Relaxed crystal structures

Sr4S3 (R-3m), relaxed in r2SCAN:
{"group": "R-3m", "cell": {"a": 4.194, "c": 43.866}, "sites": [["Sr", "6c", 0, 0, 0.3735], ["Sr", "6c", 0, 0, 0.4574], ["S", "3a", 0, 0, 0], ["S", "6c", 0, 0, 0.251]]}

Sr4S3 (R-3m), relaxed in r2SCAN:
{"group": "R-3m", "cell": {"a": 4.265, "c": 42.187}, "sites": [["Sr", "6c", 0, 0, 0.3745], ["Sr", "6c", 0, 0, 0.1243], ["S", "3a", 0, 0, 0], ["S", "6c", 0, 0, 0.2503]]}

Sr4S3 (Pm-3m), relaxed in r2SCAN:
{"group": "Pm-3m", "cell": {"a": 6.046}, "sites": [["Sr", "3d", 0.5, 0, 0], ["Sr", "1b", 0.5, 0.5, 0.5], ["S", "3c", 0, 0.5, 0.5]]}

Sr4S3 (P-3m1), relaxed in r2SCAN:
{"group": "P-3m1", "cell": {"a": 4.275, "c": 154.449}, "sites": [["S", "1a", 0, 0, 0], ["Sr", "2d", "1/3", "2/3", 0.0113], ["S", "2d", "2/3", "1/3", 0.0226], ["Sr", "2c", 0, 0, 0.0339], ["S", "2d", "1/3", "2/3", 0.0452], ["Sr", "2d", "2/3", "1/3", 0.0564], ["S", "2c", 0, 0, 0.0677], ["Sr", "2d", "1/3", "2/3", 0.079], ["S", "2d", "2/3", "1/3", 0.0903], ["Sr", "2c", 0, 0, 0.1016], ["S", "2d", "1/3", "2/3", 0.1129], ["Sr", "2d", "2/3", "1/3", 0.1242], ["S", "2c", 0, 0, 0.1355], ["Sr", "2d", "1/3", "2/3", 0.1468], ["S", "2d", "2/3", "1/3", 0.1581], ["Sr", "2c", 0, 0, 0.1693], ["S", "2d", "1/3", "2/3", 0.1806], ["Sr", "2d", "2/3", "1/3", 0.1919], ["S", "2c", 0, 0, 0.2032], ["Sr", "2d", "1/3", "2/3", 0.2145], ["S", "2d", "2/3", "1/3", 0.2258], ["Sr", "2c", 0, 0, 0.2371], ["S", "2d", "1/3", "2/3", 0.2484], ["Sr", "2d", "2/3", "1/3", 0.2597], ["S", "2c", 0, 0, 0.2709], ["Sr", "2d", "1/3", "2/3", 0.2822], ["S", "2d", "2/3", "1/3", 0.2935], ["Sr", "2c", 0, 0, 0.3048], ["S", "2d", "1/3", "2/3", 0.3161], ["Sr", "2d", "2/3", "1/3", 0.3274], ["S", "2c", 0, 0, 0.3387], ["Sr", "2d", "1/3", "2/3", 0.3499], ["S", "2d", "2/3", "1/3", 0.3613], ["Sr", "2c", 0, 0, 0.3725], ["Sr", "2d", "2/3", "1/3", 0.3957], ["Sr", "2d", "1/3", "2/3", 0.419], ["Sr", "2c", 0, 0, 0.4423], ["Sr", "2d", "2/3", "1/3", 0.4655], ["Sr", "2d", "1/3", "2/3", 0.4883]]}

Sr4S3 (I-43d), relaxed in r2SCAN:
{"group": "I-43d", "cell": {"a": 9.061}, "sites": [["Sr", "16c", 0.0661, 0.0661, 0.0661], ["S", "12a", 0.375, 0, 0.25]]}

Sr4S3 (P4/mmm), relaxed in r2SCAN:
{"group": "P4/mmm", "cell": {"a": 4.273, "c": 133.947}, "sites": [["Sr", "1a", 0, 0, 0], ["S", "1c", 0.5, 0.5, 0], ["Sr", "2h", 0.5, 0.5, 0.0226], ["S", "2g", 0, 0, 0.0226], ["Sr", "2g", 0, 0, 0.0451], ["S", "2h", 0.5, 0.5, 0.0451], ["Sr", "2h", 0.5, 0.5, 0.0677], ["S", "2g", 0, 0, 0.0677], ["Sr", "2g", 0, 0, 0.0902], ["S", "2h", 0.5, 0.5, 0.0902], ["Sr", "2h", 0.5, 0.5, 0.1128], ["S", "2g", 0, 0, 0.1128], ["Sr", "2g", 0, 0, 0.1353], ["S", "2h", 0.5, 0.5, 0.1353], ["Sr", "2h", 0.5, 0.5, 0.1579], ["S", "2g", 0, 0, 0.1579], ["Sr", "2g", 0, 0, 0.1805], ["S", "2h", 0.5, 0.5, 0.1805], ["Sr", "2h", 0.5, 0.5, 0.203], ["S", "2g", 0, 0, 0.203], ["Sr", "2g", 0, 0, 0.2256], ["S", "2h", 0.5, 0.5, 0.2256], ["Sr", "2h", 0.5, 0.5, 0.2481], ["S", "2g", 0, 0, 0.2481], ["Sr", "2g", 0, 0, 0.2707], ["S", "2h", 0.5, 0.5, 0.2707], ["Sr", "2h", 0.5, 0.5, 0.2932], ["S", "2g", 0, 0, 0.2933], ["Sr", "2g", 0, 0, 0.3157], ["S", "2h", 0.5, 0.5, 0.3158], ["Sr", "2h", 0.5, 0.5, 0.3383], ["S", "2g", 0, 0, 0.3384], ["Sr", "2g", 0, 0, 0.3606], ["S", "2h", 0.5, 0.5, 0.361], ["Sr", "2h", 0.5, 0.5, 0.3837], ["Sr", "2g", 0, 0, 0.4065], ["Sr", "2h", 0.5, 0.5, 0.4299], ["Sr", "2g", 0, 0, 0.4532], ["Sr", "2h", 0.5, 0.5, 0.4766], ["Sr", "1b", 0, 0, 0.5]]}

Sr4S3 (I-43m), relaxed in r2SCAN:
{"group": "I-43m", "cell": {"a": 12.096}, "sites": [["Sr", "8c", 0.3744, 0.3744, 0.3744], ["Sr", "24g", 0.1246, 0.1246, 0.3753], ["S", "24g", 0.3746, 0.3746, 0.1243]]}

Sr2S (P-3m1), no spin, relaxed in r2SCAN:
{"group": "P-3m1", "cell": {"a": 4.264, "c": 21.296}, "sites": [["S", "1a", 0, 0, 0], ["Sr", "2d", "1/3", "2/3", 0.0818], ["S", "2d", "2/3", "1/3", 0.1645], ["Sr", "2c", 0, 0, 0.247], ["Sr", "2d", "2/3", "1/3", 0.4161]]}

Sr4S3 (P-3m1), relaxed in r2SCAN:
{"group": "P-3m1", "cell": {"a": 4.239, "c": 14.321}, "sites": [["S", "1a", 0, 0, 0], ["Sr", "2d", "1/3", "2/3", 0.1213], ["S", "2d", "2/3", "1/3", 0.2459], ["Sr", "2c", 0, 0, 0.3664]]}

Sr4S3 (R-3m), relaxed in r2SCAN:
{"group": "R-3m", "cell": {"a": 4.273, "c": 168.737}, "sites": [["Sr", "3a", 0, 0, 0], ["Sr", "3b", 0, 0, 0.5], ["Sr", "6c", 0, 0, 0.062], ["Sr", "6c", 0, 0, 0.1241], ["Sr", "6c", 0, 0, 0.1878], ["Sr", "6c", 0, 0, 0.23], ["Sr", "6c", 0, 0, 0.292], ["Sr", "6c", 0, 0, 0.354], ["Sr", "6c", 0, 0, 0.416], ["S", "6c", 0, 0, 0.031], ["S", "6c", 0, 0, 0.093], ["S", "6c", 0, 0, 0.261], ["S", "6c", 0, 0, 0.323], ["S", "6c", 0, 0, 0.385], ["S", "6c", 0, 0, 0.4471]]}
